Relaxed structures from a DFT study of HBr adsorbed on bare bixbyite Y2O3(111)

They can include metastable forms and reference structures, such as a clean host or a free molecule. Learned potentials proposed many of the starting structures, and made any amorphous part.

A slab (BrHO72Y48), relaxed in r2SCAN+rVV10 with the first 40 atoms held:
122
Lattice="14.9658 0 0 -7.4829 12.9608 0 0 0 25" pbc="T T F"
O -0.028 6.558 5
O -1.793 9.699 5
O 1.81 9.658 5.001
O 3.585 6.307 5.317
O -3.818 6.697 5.316
O 0.222 12.912 5.317
O 9.199 3.11 5.449
O 7.665 6.412 5.45
O 10.955 0.029 5.457
O 5.573 3.434 5.451
O 2.027 3.454 5.459
O 9.457 9.473 5.458
Y 7.277 2.026 5.811
Y 9.565 5.29 5.811
Y 5.596 5.64 5.811
Y -0.003 8.639 5.75
Y -1.866 5.791 5.893
Y 3.393 8.45 5.894
Y -1.538 11.675 5.894
Y 11.103 2.109 6.04
Y 3.754 2.286 6.041
Y 1.62 5.535 6.039
Y 7.582 8.562 6.041
Y -3.504 8.785 6.039
Y 1.873 11.597 6.039
Y 0.318 2.337 6.259
Y -5.621 11.512 6.259
Y 5.294 12.068 6.259
O 1.976 0.774 6.368
O 13.301 1.325 6.368
O 7.161 10.857 6.368
O 5.379 0.816 6.641
O 11.563 4.25 6.64
O 5.496 7.889 6.642
O -0.355 4.382 6.806
O 3.86 10.463 6.805
O -3.515 11.072 6.805
O -1.696 7.598 7.076
O 1.743 7.694 7.076
O -0.058 10.624 7.076
O 7.563 2.281 7.983
O 5.679 5.27 7.977
O 9.207 5.394 7.984
O 10.983 1.915 8.223
O 3.63 2.485 8.213
O 7.812 8.569 8.217
O 0.285 2.104 8.434
O 2.018 5.12 8.351
O -4.047 8.651 8.356
O -5.807 11.655 8.435
O 2.024 12.134 8.365
O 5.503 12.154 8.446
Y 2.134 0.873 8.826
Y 5.572 1.332 8.81
Y 13.128 1.411 8.832
Y 11.025 4.191 8.827
Y 5.846 7.46 8.804
Y 7.184 10.666 8.868
Y 0.006 4.31 9.009
Y 7.47 4.321 9.008
Y -3.742 10.794 9.022
Y 3.732 10.796 9.018
Y 9.104 1.169 9.207
Y 3.949 4.472 9.228
Y 1.834 7.223 9.194
Y 9.387 7.296 9.224
Y -2.121 7.768 9.196
Y 0.275 10.91 9.217
O -0.267 6.504 9.569
O 1.959 9.441 9.605
O -1.707 9.959 9.632
O -2.01 3.509 9.676
O 5.436 9.461 9.681
O -3.446 12.95 9.669
O 7.144 0.058 9.82
O 3.969 6.732 9.823
O 11.332 6.183 9.863
O 5.758 3.23 10.062
O 9.279 3.413 10.11
O 7.382 6.338 10.069
O 13.195 0.947 10.959
O 1.677 1.043 10.95
O 7.551 10.936 10.996
O 0.342 4.236 11.226
O -4.018 10.527 11.206
O 3.603 11.137 11.234
O 9.458 0.759 11.393
O 3.395 4.38 11.397
O 9.495 7.744 11.38
O -1.886 7.835 11.528
O 1.67 7.301 11.661
O 0.286 10.725 11.706
Y -0.294 6.279 11.752
Y 2.168 9.525 11.784
Y -1.949 10.057 11.874
Y 7.351 0.031 11.993
Y -1.641 3.109 11.994
Y 3.845 6.526 11.995
Y 5.605 10.005 11.989
Y -4.009 12.816 11.981
Y 1.847 2.838 12.147
Y -3.639 6.59 12.068
Y 11.576 0.168 12.151
Y 9.36 2.868 12.199
Y 5.384 3.336 12.226
Y 7.617 6.681 12.219
Y 9.082 9.89 12.268
Y 7.481 12.944 12.273
O -2.009 12.137 12.544
O 7.295 2.2 12.606
O -2.059 5.205 12.555
O 5.759 5.52 12.602
O 4.002 8.604 12.566
O 3.803 1.939 12.714
O 7.22 8.677 12.739
O 11.361 2.312 12.755
O 9.398 5.217 12.931
O 0.001 2.077 13.024
O -5.705 11.925 13.035
O 5.664 11.935 13.037
H 9.553 5.165 13.883
Br -3.717 8.723 14.142

A slab (BrHO72Y48), relaxed in r2SCAN+rVV10 with the first 40 atoms held:
122
Lattice="14.9658 0 0 -7.4829 12.9608 0 0 0 25" pbc="T T F"
O -0.028 6.558 5
O -1.793 9.699 5
O 1.81 9.658 5.001
O 3.585 6.307 5.317
O -3.818 6.697 5.316
O 0.222 12.912 5.317
O 9.199 3.11 5.449
O 7.665 6.412 5.45
O 10.955 0.029 5.457
O 5.573 3.434 5.451
O 2.027 3.454 5.459
O 9.457 9.473 5.458
Y 7.277 2.026 5.811
Y 9.565 5.29 5.811
Y 5.596 5.64 5.811
Y -0.003 8.639 5.75
Y -1.866 5.791 5.893
Y 3.393 8.45 5.894
Y -1.538 11.675 5.894
Y 11.103 2.109 6.04
Y 3.754 2.286 6.041
Y 1.62 5.535 6.039
Y 7.582 8.562 6.041
Y -3.504 8.785 6.039
Y 1.873 11.597 6.039
Y 0.318 2.337 6.259
Y -5.621 11.512 6.259
Y 5.294 12.068 6.259
O 1.976 0.774 6.368
O 13.301 1.325 6.368
O 7.161 10.857 6.368
O 5.379 0.816 6.641
O 11.563 4.25 6.64
O 5.496 7.889 6.642
O -0.355 4.382 6.806
O 3.86 10.463 6.805
O -3.515 11.072 6.805
O -1.696 7.598 7.076
O 1.743 7.694 7.076
O -0.058 10.624 7.076
O 7.555 2.28 7.978
O 5.678 5.273 7.978
O 9.207 5.398 7.977
O 10.996 1.896 8.214
O 3.625 2.486 8.213
O 7.818 8.575 8.214
O 0.289 2.111 8.438
O 2.006 5.128 8.359
O -4.047 8.654 8.355
O -5.803 11.651 8.437
O 2.03 12.131 8.361
O 5.503 12.156 8.441
Y 2.134 0.876 8.829
Y 5.578 1.34 8.808
Y 13.135 1.41 8.837
Y 11.012 4.159 8.809
Y 5.851 7.457 8.809
Y 7.172 10.67 8.841
Y -0.005 4.319 9.017
Y 7.48 4.318 9.015
Y -3.74 10.799 9.015
Y 3.737 10.798 9.019
Y 9.109 1.178 9.226
Y 3.948 4.478 9.225
Y 1.825 7.226 9.201
Y 9.383 7.297 9.218
Y -2.14 7.764 9.203
Y 0.298 10.925 9.206
O -0.294 6.525 9.595
O 1.969 9.442 9.601
O -1.69 9.948 9.609
O -2.014 3.507 9.681
O 5.445 9.464 9.68
O -3.441 12.949 9.669
O 7.14 0.062 9.822
O 11.335 6.15 9.818
O 3.964 6.741 9.821
O 5.753 3.237 10.056
O 9.281 3.363 10.057
O 7.406 6.352 10.053
O 13.224 0.942 10.964
O 1.687 1.035 10.959
O 7.539 10.974 10.969
O 0.345 4.254 11.231
O -3.984 10.539 11.213
O 3.618 11.134 11.232
O 9.464 0.746 11.395
O 3.395 4.388 11.393
O 9.579 7.816 11.381
O 1.658 7.311 11.671
O -1.981 7.854 11.656
O 0.304 10.735 11.683
Y -0.324 6.301 11.774
Y 2.179 9.531 11.78
Y -1.893 10.081 11.803
Y 7.377 0.071 11.994
Y -1.625 3.102 11.999
Y 11.206 6.356 11.988
Y 3.857 6.53 11.994
Y 5.606 9.999 11.997
Y -3.986 12.822 11.974
Y 11.57 0.186 12.141
Y 1.858 2.846 12.138
Y 9.029 9.903 12.146
Y 9.365 2.996 12.223
Y 5.395 3.347 12.222
Y 7.683 6.606 12.22
Y -7.479 12.951 12.292
O 7.295 2.224 12.587
O -2.034 5.185 12.588
O 9.39 5.204 12.592
O 5.76 5.525 12.586
O 4.003 8.609 12.58
O -1.989 12.137 12.571
O 3.809 1.943 12.715
O 11.376 2.329 12.721
O 7.255 8.678 12.715
O 0.025 2.075 13.038
O 5.67 11.939 13.04
O -5.672 11.891 13.053
Br -3.865 9.766 14.65
H -3.443 8.517 15.208

A slab (BrHO72Y48), relaxed in r2SCAN+rVV10 with the first 40 atoms held:
122
Lattice="14.9658 0 0 -7.4829 12.9608 0 0 0 25" pbc="T T F"
O -0.028 6.558 5
O -1.793 9.699 5
O 1.81 9.658 5.001
O 3.585 6.307 5.317
O -3.818 6.697 5.316
O 0.222 12.912 5.317
O 9.199 3.11 5.449
O 7.665 6.412 5.45
O 10.955 0.029 5.457
O 5.573 3.434 5.451
O 2.027 3.454 5.459
O 9.457 9.473 5.458
Y 7.277 2.026 5.811
Y 9.565 5.29 5.811
Y 5.596 5.64 5.811
Y -0.003 8.639 5.75
Y -1.866 5.791 5.893
Y 3.393 8.45 5.894
Y -1.538 11.675 5.894
Y 11.103 2.109 6.04
Y 3.754 2.286 6.041
Y 1.62 5.535 6.039
Y 7.582 8.562 6.041
Y -3.504 8.785 6.039
Y 1.873 11.597 6.039
Y 0.318 2.337 6.259
Y -5.621 11.512 6.259
Y 5.294 12.068 6.259
O 1.976 0.774 6.368
O 13.301 1.325 6.368
O 7.161 10.857 6.368
O 5.379 0.816 6.641
O 11.563 4.25 6.64
O 5.496 7.889 6.642
O -0.355 4.382 6.806
O 3.86 10.463 6.805
O -3.515 11.072 6.805
O -1.696 7.598 7.076
O 1.743 7.694 7.076
O -0.058 10.624 7.076
O 7.541 2.293 7.97
O 5.673 5.276 7.975
O 9.208 5.404 7.974
O 11.005 1.899 8.213
O 3.625 2.486 8.213
O 7.82 8.572 8.21
O 0.279 2.104 8.449
O 1.998 5.138 8.369
O -4.057 8.652 8.353
O -5.809 11.653 8.439
O 2.039 12.134 8.352
O 5.516 12.151 8.435
Y 2.143 0.883 8.815
Y 5.594 1.328 8.828
Y 11.012 4.158 8.809
Y 5.849 7.442 8.799
Y 7.173 10.669 8.808
Y 13.121 1.392 8.87
Y -0.003 4.326 9.024
Y 7.477 4.32 9.01
Y -3.743 10.797 9.011
Y 3.729 10.805 9.017
Y 9.095 1.184 9.198
Y 3.942 4.479 9.22
Y 1.828 7.263 9.219
Y 9.384 7.295 9.221
Y -2.144 7.761 9.197
Y 0.302 10.931 9.216
O -0.29 6.537 9.607
O 2.009 9.465 9.639
O -1.712 9.942 9.568
O 12.951 3.487 9.706
O 5.461 9.45 9.665
O -3.449 12.948 9.678
O 7.162 0.069 9.846
O 11.333 6.149 9.82
O 3.962 6.741 9.821
O 5.75 3.243 10.049
O 9.274 3.385 10.04
O 7.405 6.359 10.053
O 13.169 0.87 11.024
O 1.689 1.062 10.951
O 7.503 11.001 10.958
O 0.347 4.265 11.241
O -3.984 10.542 11.225
O 3.729 11.151 11.227
O 9.504 0.797 11.318
O 3.392 4.388 11.388
O 9.578 7.834 11.39
O 0.264 10.693 11.533
O 1.655 7.355 11.711
O -1.994 7.861 11.661
Y -0.32 6.32 11.787
Y -1.863 10.086 11.756
Y 2.195 9.619 11.872
Y 5.61 9.93 11.895
Y -1.645 3.104 12.005
Y 11.207 6.359 11.992
Y 3.836 6.526 11.991
Y -3.946 12.823 11.988
Y 7.478 0.01 12.093
Y 1.873 2.874 12.146
Y 9.02 9.94 12.122
Y 0.062 0.059 12.179
Y 11.405 0.206 12.218
Y 9.344 3.018 12.208
Y 5.414 3.337 12.216
Y 7.678 6.611 12.218
O 4.048 8.603 12.536
O 7.306 2.21 12.56
O -2.035 5.185 12.578
O 9.375 5.218 12.579
O 5.76 5.526 12.575
O -1.954 12.13 12.557
O 3.811 1.949 12.713
O 11.355 2.351 12.726
O 7.256 8.704 12.706
O 0.027 2.072 13.024
O -5.707 11.925 13.007
O 5.719 11.908 13.238
Br 2.013 11.82 14.126
H 5.733 11.761 14.188
